Relaxed surfaces of PbIr2S4 (Fd-3m)

Miller indices refer to the conventional cell with roughly a = 10.5 Å. A slab's termination, or an adsorbate's site, needn't be the most stable one. Unless it was free, the lattice is the bulk crystal's, which may come from another functional.

A (111) slab (16 Ir, 8 Pb and 32 S atoms), relaxed in r2SCAN:
56
Lattice="7.4867 0 0 0 12.9674 0 0 0 26.6458" pbc="T T F"
Pb 5.615 11.91 7.818
Pb 1.872 5.52 7.875
Ir 5.615 3.469 8.015
S 0.196 10.714 8.928
S 3.547 10.714 8.928
S 5.615 1.54 9.142
S 1.872 7.811 9.104
S 1.872 1.237 9.171
S 5.615 7.584 9.214
S 3.954 4.281 9.302
S 7.276 4.281 9.302
Ir 1.872 11.948 10.185
Ir 3.775 8.736 10.308
Ir 7.455 8.736 10.308
Ir 0.036 2.176 10.469
Ir 3.707 2.176 10.469
Ir 5.615 5.559 10.518
S 1.872 9.853 11.243
S 0.375 0.122 11.58
S 3.369 0.122 11.58
S 5.615 9.5 11.596
S 5.615 3.253 11.681
S 4.113 6.908 11.763
S 7.117 6.908 11.763
S 1.872 2.68 11.86
Pb 1.872 5.418 12.209
Pb 5.615 11.981 12.625
Ir 1.872 0.845 13.306
Ir 5.615 7.8 13.34
Pb 1.872 9.631 14.021
Pb 5.615 3.227 14.437
S 5.615 5.965 14.786
S 0.369 1.737 14.883
S 3.374 1.737 14.883
S 1.872 5.392 14.965
S 4.118 8.523 15.066
S 7.112 8.523 15.066
S 1.872 12.112 15.05
S 5.615 11.759 15.402
Ir 1.872 3.086 16.127
Ir 3.78 6.469 16.177
Ir 7.45 6.469 16.177
Ir 0.032 12.877 16.338
Ir 3.712 12.877 16.338
Ir 5.615 9.665 16.461
S 0.211 4.364 17.344
S 3.533 4.364 17.344
S 1.872 1.061 17.432
S 5.615 0.834 17.542
S 1.872 7.105 17.503
S 5.615 7.408 17.475
S 3.94 10.898 17.717
S 7.29 10.898 17.717
Ir 1.872 5.176 18.631
Pb 5.615 3.125 18.771
Pb 1.872 9.702 18.828

A (111) slab (8 Ir, 4 Pb and 16 S atoms), relaxed in r2SCAN with the first 11 atoms held:
28
Lattice="7.4867 0 0 -3.7434 6.4837 0 0 0 25.8817" pbc="T T F"
S 1.872 3.242 11.334
S 4.119 0.217 11.641
S 7.111 0.217 11.641
S 5.615 2.808 11.641
Pb -1.872 5.403 12.559
Ir 5.615 1.081 13.323
Pb 1.872 3.242 14.087
S -0.376 1.944 15.005
S 4.119 1.944 15.005
S 1.872 5.837 15.005
S -1.872 5.403 15.311
Ir 1.872 3.242 7.721
Pb -1.872 5.403 7.744
S 1.872 1.38 8.988
S 0.259 4.173 8.988
S 3.484 4.173 8.988
S 5.615 1.081 9.116
Ir -0.033 2.142 10.297
Ir 3.777 2.142 10.297
Ir 1.872 5.442 10.297
Ir 3.756 0.008 16.316
Ir 7.474 0.008 16.316
Ir 5.615 3.227 16.316
S 1.872 0.859 17.524
S 5.615 1.081 17.504
S -0.192 4.433 17.524
S 3.935 4.433 17.524
Pb 1.872 3.242 18.722

A (311) slab (16 Ir, 8 Pb and 32 S atoms), relaxed in r2SCAN with the first 22 atoms held:
56
Lattice="7.4867 0 0 -3.7434 12.4153 0 0 0 27.1894" pbc="T T F"
Ir 0 3.386 11.441
Ir 3.743 3.386 11.441
Ir 1.872 9.594 11.441
S 1.872 4.852 11.838
Pb -1.872 7.336 11.84
S 5.615 4.626 12.319
S 0.376 11.173 12.479
S 3.368 11.173 12.479
Ir 5.615 0.564 13.037
S -0.376 2.371 13.595
S 4.119 2.371 13.595
S 1.872 8.918 13.755
Pb 1.872 6.208 14.234
S -1.872 8.692 14.236
Ir 5.615 3.95 14.633
Ir 0 10.158 14.633
Ir 3.743 10.158 14.633
Pb 1.872 1.693 15.032
S 1.872 11.624 15.031
S -1.872 11.398 15.511
S -0.376 5.53 15.672
S 4.119 5.53 15.672
S 3.659 1.689 7.518
Pb 5.646 4.934 7.558
S 1.846 7.513 7.833
S -1.898 7.58 7.873
Pb 5.922 0.776 8.475
Ir 2.125 3.016 8.505
Ir -0.02 8.9 8.488
Ir 3.701 8.912 8.472
S -1.905 10.316 8.77
S 1.833 10.345 9.093
S 0.319 4.473 9.265
S 3.488 4.579 9.35
Ir 1.896 6.27 9.92
S 0.429 8.012 10.484
S 3.308 8.031 10.478
S 1.844 2.202 10.578
S 5.602 1.884 10.986
Pb -1.86 11.826 10.989
Ir -1.888 7.301 16.224
S -0.344 9.129 16.829
S 4.016 9.075 16.805
S 5.596 3.2 16.903
S 1.912 3.106 17.247
Pb 5.874 0.431 17.638
Ir -0.013 4.44 17.733
Ir 3.776 4.565 17.67
Ir -1.94 10.795 17.73
S 5.617 5.963 18.28
S 1.893 5.787 18.43
Pb 1.853 8.482 18.521
S 3.171 0.01 18.619
Ir 1.202 1.176 18.554
S -3.389 11.549 19.311
S 0.051 2.839 19.479

A (110) slab (12 Ir, 6 Pb and 24 S atoms), relaxed in r2SCAN with the first 14 atoms held:
42
Lattice="7.4867 0 0 0 10.5878 0 0 0 24.1542" pbc="T T F"
Ir 0 0 10.953
Ir 3.743 0 10.953
S 4.119 2.381 10.953
S 7.111 2.381 10.953
Pb 1.872 3.97 10.953
Pb 5.615 6.617 10.953
S 0.376 8.207 10.953
S 3.368 8.207 10.953
S 5.615 0.266 12.449
S 1.872 10.322 12.449
Ir 5.615 2.647 12.825
Ir 1.872 7.941 12.825
S 5.615 5.028 13.201
S 1.872 5.56 13.201
Pb 1.872 1.278 7.077
Pb 5.616 9.309 7.077
S 3.91 2.961 7.466
S 7.324 2.961 7.469
S 0.167 7.627 7.466
S 3.58 7.627 7.469
Ir 0.001 5.295 7.669
Ir 3.744 5.293 7.669
S 5.616 4.898 8.814
S 1.873 5.69 8.814
Ir 5.614 2.593 9.145
Ir 1.87 7.995 9.145
S 5.613 0.176 9.44
S 1.869 10.412 9.44
S 7.306 2.945 14.457
S 3.563 7.642 14.457
Ir 0.017 5.289 14.622
Ir 3.76 5.299 14.622
S 4.124 2.902 14.719
S 0.381 7.685 14.719
Pb 1.876 0.786 15.328
Pb 5.619 9.802 15.328
Ir 5.917 2.68 16.169
S 5.641 5.03 16.187
S 1.898 5.558 16.187
Ir 2.173 7.908 16.169
S 7.032 0.903 17.006
S 3.289 9.685 17.006

A (100) slab (16 Ir, 8 Pb and 32 S atoms), relaxed in r2SCAN with the first 26 atoms held:
56
Lattice="7.4867 0 0 0 14.9735 0 0 0 25.0078" pbc="T T F"
S 3.743 0.376 10.915
S 3.743 3.368 10.915
S 3.743 7.862 10.915
S 3.743 10.854 10.915
Ir 1.872 1.872 11.18
Ir 5.615 1.872 11.18
Ir 1.872 9.358 11.18
Ir 5.615 9.358 11.18
S 0 0.376 11.446
S 0 3.368 11.446
S 0 7.862 11.446
S 0 10.854 11.446
Pb 3.743 5.615 12.504
Pb 3.743 13.102 12.504
S 1.496 1.872 13.562
S 5.991 1.872 13.562
S 1.496 9.358 13.562
S 5.991 9.358 13.562
Ir 0 0 13.827
Ir 0 3.743 13.827
Ir 0 7.487 13.827
Ir 0 11.23 13.827
S 1.496 5.615 14.093
S 5.991 5.615 14.093
S 1.496 13.102 14.093
S 5.991 13.102 14.093
Pb 0 1.872 7.2
S 2.341 5.617 8.338
S 5.146 5.617 8.338
S 2.341 13.099 8.338
S 5.146 13.099 8.338
Ir 3.743 3.786 8.68
Ir 3.743 7.531 8.71
S 2.19 9.358 8.749
S 5.296 9.358 8.749
Ir 3.743 11.186 8.71
Ir 3.743 14.931 8.68
S 2.171 1.872 8.79
S 5.315 1.872 8.79
Pb 0 5.625 9.761
Pb 0 13.091 9.761
Pb 3.743 9.358 15.244
Pb 3.743 1.872 15.265
S 0 4.017 16.214
S 0 14.7 16.214
Ir 1.87 5.581 16.311
Ir 5.617 5.581 16.311
S 0 7.135 16.257
S 0 11.582 16.257
Ir 1.87 13.136 16.311
Ir 5.617 13.136 16.311
S 3.743 6.968 16.617
S 3.743 11.749 16.617
S 3.743 4.169 16.731
S 3.743 14.548 16.731
Pb 0 1.872 17.834

A (711) slab (28 Ir, 14 Pb and 56 S atoms), relaxed in r2SCAN with the first 37 atoms held:
98
Lattice="7.4867 0 0 -3.7434 26.733 0 0 0 24.7982" pbc="T T F"
S -0.376 19.971 10.396
S 4.119 19.971 10.396
S 5.615 6.973 10.47
Pb 1.872 12.318 10.471
S 1.872 6.868 10.991
Ir 0 8.387 11.027
Ir 3.743 8.387 11.027
Ir -1.872 21.753 11.027
S 5.615 9.906 11.062
Pb 5.615 4.455 11.583
S 1.872 9.801 11.583
S -0.376 23.535 11.658
S 4.119 23.535 11.658
Ir -1.872 25.423 11.768
S 0.376 0.577 11.878
S 3.368 0.577 11.878
S -1.872 14.312 11.953
Pb 1.872 19.657 11.953
Ir 1.872 2.359 12.509
S 1.872 14.206 12.473
Ir 0 15.725 12.509
Ir 3.743 15.725 12.509
S -1.872 17.244 12.545
S 0.376 4.141 13.14
S 3.368 4.141 13.14
Pb 5.615 11.794 13.065
S 1.872 17.139 13.066
Ir 1.872 6.028 13.251
Pb 5.615 0.262 13.436
S 0.376 7.915 13.361
S 3.368 7.915 13.361
S -1.872 21.65 13.435
Ir 1.872 9.697 13.992
S 1.872 21.545 13.956
Ir 0 23.064 13.992
Ir 3.743 23.064 13.992
S -1.872 24.583 14.028
S 4.044 5.913 6.847
S 3.747 2.326 7.495
S -0.582 5.24 7.676
Pb -0.898 24.391 7.73
S 1.893 18.982 7.914
Ir 4.945 4.121 8.022
S -1.853 18.88 7.985
Ir 5.51 7.019 8.213
S 1.894 21.855 8.217
Ir 0.013 20.398 8.262
Ir 3.763 20.4 8.25
Pb 1.882 16.34 8.394
S -0.376 8.807 8.64
S -1.835 21.941 8.587
Pb 2.09 5.084 8.731
S 3.999 8.89 8.653
S 1.901 26.599 8.831
Ir 5.604 10.643 8.975
S -0.459 12.6 9.042
S 4.207 12.608 9.046
Ir 3.737 1.156 9.548
S -1.862 26.222 9.461
Ir -0.031 1.026 9.661
S 5.642 2.545 9.746
Ir -1.868 14.349 9.702
Pb 1.796 24.002 9.925
S 1.82 2.526 10.135
S -0.302 16.218 10.143
S 4.058 16.217 10.143
Ir -1.868 18.12 10.304
S 0.427 11.503 14.518
S 3.282 11.503 14.542
S 1.832 24.405 14.502
Pb -1.794 19.119 14.64
Ir 1.853 13.352 14.679
S 0.288 15.243 14.858
S 3.429 15.239 14.853
S 1.783 2.145 14.985
S 5.522 2.238 15.284
Ir -0.096 3.685 15.29
Ir 3.668 3.669 15.314
Pb 6.015 7.559 15.329
Ir 1.87 17.04 15.329
S 1.794 5.221 15.55
S 5.501 4.983 15.824
S 3.328 18.743 15.977
Ir 1.933 20.666 16.015
S 0.478 18.721 16.149
S 3.464 22.403 16.293
Pb -1.738 26.266 16.269
S 1.803 9.614 16.434
S 0.355 22.489 16.373
Pb -1.889 15.235 16.594
S 5.495 9.764 16.741
Ir -0.073 11.146 16.666
Ir 3.652 11.173 16.717
Ir 2.091 24.141 16.678
S 5.548 12.596 16.988
S 1.773 12.663 17.014
S 3.335 25.982 17.143
Pb 0.998 7.141 17.329

A (711) slab (28 Ir, 14 Pb and 56 S atoms), relaxed in r2SCAN with the first 37 atoms held:
98
Lattice="7.4867 0 0 -3.7434 26.733 0 0 0 24.7982" pbc="T T F"
S -0.376 19.971 10.396
S 4.119 19.971 10.396
S 5.615 6.973 10.47
Pb 1.872 12.318 10.471
S 1.872 6.868 10.991
Ir 0 8.387 11.027
Ir 3.743 8.387 11.027
Ir -1.872 21.753 11.027
S 5.615 9.906 11.062
Pb 5.615 4.455 11.583
S 1.872 9.801 11.583
S -0.376 23.535 11.658
S 4.119 23.535 11.658
Ir -1.872 25.423 11.768
S 0.376 0.577 11.878
S 3.368 0.577 11.878
S -1.872 14.312 11.953
Pb 1.872 19.657 11.953
Ir 1.872 2.359 12.509
S 1.872 14.206 12.473
Ir 0 15.725 12.509
Ir 3.743 15.725 12.509
S -1.872 17.244 12.545
S 0.376 4.141 13.14
S 3.368 4.141 13.14
Pb 5.615 11.794 13.065
S 1.872 17.139 13.066
Ir 1.872 6.028 13.251
Pb 5.615 0.262 13.436
S 0.376 7.915 13.361
S 3.368 7.915 13.361
S -1.872 21.65 13.435
Ir 1.872 9.697 13.992
S 1.872 21.545 13.956
Ir 0 23.064 13.992
Ir 3.743 23.064 13.992
S -1.872 24.583 14.028
S 4.046 5.907 6.853
S 3.755 2.321 7.495
S -0.578 5.241 7.677
Pb -0.888 24.384 7.727
S 1.893 18.979 7.911
Ir 4.949 4.118 8.026
S -1.853 18.875 7.986
Ir 5.512 7.02 8.216
Ir 3.763 20.396 8.25
S 1.894 21.851 8.212
Ir 0.014 20.395 8.261
Pb 1.881 16.338 8.394
S -0.376 8.81 8.635
S -1.835 21.938 8.589
Pb 2.09 5.081 8.738
S 3.998 8.888 8.654
S 1.904 26.597 8.834
Ir 5.602 10.642 8.975
S -0.46 12.598 9.044
S 4.206 12.61 9.042
Ir 3.742 1.155 9.55
S -1.856 26.216 9.458
Ir -0.029 1.026 9.663
Ir -1.868 14.348 9.704
S 5.647 2.543 9.752
Pb 1.795 24.002 9.92
S 1.824 2.525 10.135
S -0.302 16.218 10.143
S 4.057 16.216 10.143
Ir -1.867 18.12 10.305
S 0.426 11.502 14.52
S 1.835 24.404 14.503
S 3.284 11.503 14.552
Pb -1.818 19.117 14.635
Ir 1.851 13.351 14.678
S 0.286 15.241 14.857
S 3.429 15.237 14.856
S 1.778 2.142 14.977
S 5.519 2.232 15.281
Ir -0.102 3.68 15.288
Ir 3.666 3.66 15.316
Pb 5.93 7.569 15.268
Ir 1.866 17.038 15.326
S 1.787 5.223 15.551
S 5.5 4.975 15.839
S 3.317 18.739 15.997
Ir 1.928 20.667 16.013
S 0.466 18.73 16.114
S 3.468 22.399 16.296
Pb -1.74 26.279 16.263
S 1.795 9.609 16.434
S 0.358 22.492 16.371
Pb -1.89 15.228 16.599
Ir -0.079 11.146 16.666
Ir 3.649 11.176 16.726
Ir 2.099 24.141 16.679
S 5.492 9.761 16.762
S 5.545 12.595 16.993
S 1.767 12.664 17.01
S 3.337 25.979 17.153
Pb 0.932 7.141 17.303

A (331) slab (20 Ir, 10 Pb and 40 S atoms), relaxed in r2SCAN with the first 28 atoms held:
70
Lattice="7.4867 0 0 3.7434 16.317 0 0 0 26.4432" pbc="T T F"
Ir 5.615 3.006 11.034
Ir 3.743 11.164 11.034
Ir 7.487 11.164 11.034
S 3.368 8.846 11.58
S 7.862 8.846 11.58
S 5.615 0.774 11.946
Pb 5.615 7.3 11.945
S 1.872 0.257 12.068
Ir 5.615 14.17 12.249
S 5.615 11.766 12.429
Pb 1.872 4.723 12.552
S 9.358 11.249 12.551
S 4.119 3.177 12.917
S 7.111 3.177 12.917
Ir 3.743 0.859 13.463
Ir 7.487 0.859 13.463
Ir 9.358 9.017 13.463
S 4.119 14.858 14.009
S 7.111 14.858 14.009
S 1.872 6.786 14.375
Pb 9.358 13.311 14.374
S 5.615 6.268 14.497
Ir 5.615 3.865 14.678
S 5.615 1.461 14.858
S 1.872 0.943 14.98
Pb 5.615 10.735 14.981
S 3.368 9.188 15.346
S 7.862 9.188 15.346
S 5.561 4.649 7.339
S 4.222 0.379 7.423
Pb 5.599 9.062 7.497
Ir 5.306 2.334 7.776
S 4.258 14.962 7.812
S 3.566 7.523 8.326
S 7.636 7.518 8.323
Ir 7.371 5.238 8.825
Ir 3.811 5.248 8.886
Ir 5.352 13.368 8.945
Pb 1.896 0.691 9.06
S 7.111 2.862 9.126
S 3.903 2.959 9.39
Pb 9.365 15.385 9.447
S 9.354 10.64 9.544
S 5.614 11.061 9.517
Ir 9.345 8.229 9.864
S 1.837 5.841 10.038
S 5.632 5.163 10.224
S 7.116 13.477 10.465
S 3.952 13.485 10.68
Ir 5.598 15.006 15.807
Ir 3.74 6.872 15.869
Ir 7.529 6.86 15.856
S 7.305 4.536 16.217
S 4.105 4.568 16.441
S 5.576 12.851 16.691
S 9.332 12.127 16.883
Ir 9.356 9.783 17.038
Pb 1.727 2.658 17.334
S 5.631 6.984 17.388
S 1.886 7.362 17.363
Pb 5.568 0.469 17.502
S 7.264 15.01 17.543
S 3.897 15.076 17.525
Ir 7.431 12.694 17.847
Ir 5.895 4.645 17.926
Ir 3.731 12.734 17.859
S 3.578 10.511 18.583
S 7.635 10.478 18.588
S 6.862 2.879 18.853
Pb 5.601 8.961 19.372

A (210) slab (40 Ir, 20 Pb and 80 S atoms), relaxed in r2SCAN with the first 54 atoms held:
140
Lattice="12.9674 0 0 -4.3225 19.3307 0 0 0 26.2576" pbc="T T F"
S 10.806 7.057 10.997
S 2.161 16.722 10.997
S 4.756 6.863 11.234
S 9.079 16.528 11.234
Ir -1.081 9.182 11.353
Ir 5.403 9.182 11.353
Ir -3.242 18.847 11.353
Ir 3.242 18.847 11.353
S 1.727 1.836 11.472
S 6.05 11.501 11.472
S 8.645 1.642 11.71
S 0 11.307 11.71
Pb 2.161 6.282 11.945
Pb 6.484 15.948 11.945
S 7.347 8.021 12.18
S -1.298 17.687 12.18
S 12.104 2.995 12.418
S 3.459 12.66 12.418
Ir 10.806 0.967 12.537
Ir 6.484 5.799 12.537
Ir 2.161 10.632 12.537
Ir -2.161 15.465 12.537
S 0.864 8.604 12.656
S 5.186 18.269 12.656
S 5.62 3.577 12.893
S 9.942 13.242 12.893
Pb 10.806 5.316 13.129
Pb 2.161 14.981 13.129
S 0 0.291 13.364
S 4.322 9.956 13.364
S 6.918 0.097 13.602
S -1.727 9.762 13.602
Ir 1.081 2.416 13.721
Ir 7.564 2.416 13.721
Ir -1.081 12.082 13.721
Ir 5.403 12.082 13.721
S 8.211 4.736 13.839
S -0.434 14.401 13.839
S 2.161 4.542 14.077
S 6.484 14.207 14.077
Pb 8.645 9.182 14.313
Pb 0 18.847 14.313
S 9.509 1.256 14.548
S 0.864 10.921 14.548
S 5.62 5.894 14.786
S -3.025 15.56 14.786
Ir 4.322 3.866 14.904
Ir 0 8.699 14.904
Ir 8.645 13.531 14.904
Ir 4.322 18.364 14.904
S 3.025 1.838 15.023
S 7.347 11.503 15.023
S -0.864 6.477 15.261
S 3.459 16.142 15.261
S 5.446 1.067 6.617
Pb 2.714 0.445 7.094
S -0.233 10.801 7.233
S 5.033 4.283 8.007
S 7.709 16.39 7.988
Ir -1.778 9.403 8.088
Pb 2.219 9.482 8.057
S 9.35 13.827 8.127
S 3.296 6.818 8.166
S 9.983 7.343 8.161
S 1.142 16.758 8.19
Ir 0.936 18.991 8.219
S 1.57 2.765 8.319
Pb 6.489 18.805 8.3
S 5.875 12.511 8.385
Ir 2.814 4.652 8.732
Ir 7.138 14.299 8.76
S 2.585 13.661 8.974
S 11.149 3.984 9.08
Ir 5.297 6.255 9.126
Ir -3.301 15.861 9.125
Ir 3.135 15.935 9.113
Ir -1.101 6.237 9.182
Pb -0.062 12.792 9.219
S 4.079 18.174 9.195
Pb 8.546 3.227 9.337
S -0.194 8.412 9.276
S 6.483 8.374 9.274
S -2.196 18.012 9.317
S 0.805 5.044 9.979
S 9.93 9.688 9.99
S 5.092 14.821 9.967
Ir 0.014 2.843 10.224
Ir 8.648 7.682 10.198
Ir 4.356 12.584 10.206
Ir -0.052 17.332 10.211
S 7.406 5.594 10.298
S -1.257 15.253 10.313
S 5.481 0.098 10.389
Pb 4.276 2.843 10.405
S 12.066 0.6 10.506
S 3.409 10.323 10.47
Pb 8.617 12.349 10.452
S 6.494 3.131 15.777
Pb 4.681 8.457 15.824
S -2.188 12.785 15.762
Pb 8.88 18.045 15.85
S 1.818 7.537 15.882
S 4.622 12.641 15.946
S 0.333 2.936 15.957
Ir 1.068 5.226 16.049
Ir 7.527 5.331 16.039
Ir -1.106 14.974 16.046
Ir 5.36 14.955 16.057
S 0.028 17.01 16.239
S 8.678 7.391 16.332
S 6.005 17.246 16.27
S 3.008 4.083 16.943
Pb 2.106 11.895 16.919
Pb 10.66 2.204 17.046
S -1.089 8.875 17.049
S 7.314 13.799 16.977
S 3.167 18.507 16.982
Ir 2.189 1.805 17.137
Ir 10.848 6.673 17.129
Ir 6.474 11.524 17.12
Ir 2.155 16.383 17.087
S 0.954 14.354 17.18
S 9.52 4.739 17.273
Ir 6.992 8.622 17.543
Ir -1.656 18.19 17.492
S 6.402 6.437 17.912
S -2.143 16.053 17.899
Ir 1.62 7.07 18.049
Pb -2.167 11.131 17.968
S 3.938 0.662 18.136
S -0.18 5.734 18.058
S 4.239 15.718 18.105
S 0.891 0.234 18.178
Pb 6.659 1.656 18.197
S 5.182 9.983 18.217
S 8.186 10.459 18.236
Ir 4.956 17.995 18.174
S 9.268 0.752 19.03
Pb 3.919 5.712 19.151
S 2.527 8.144 19.66
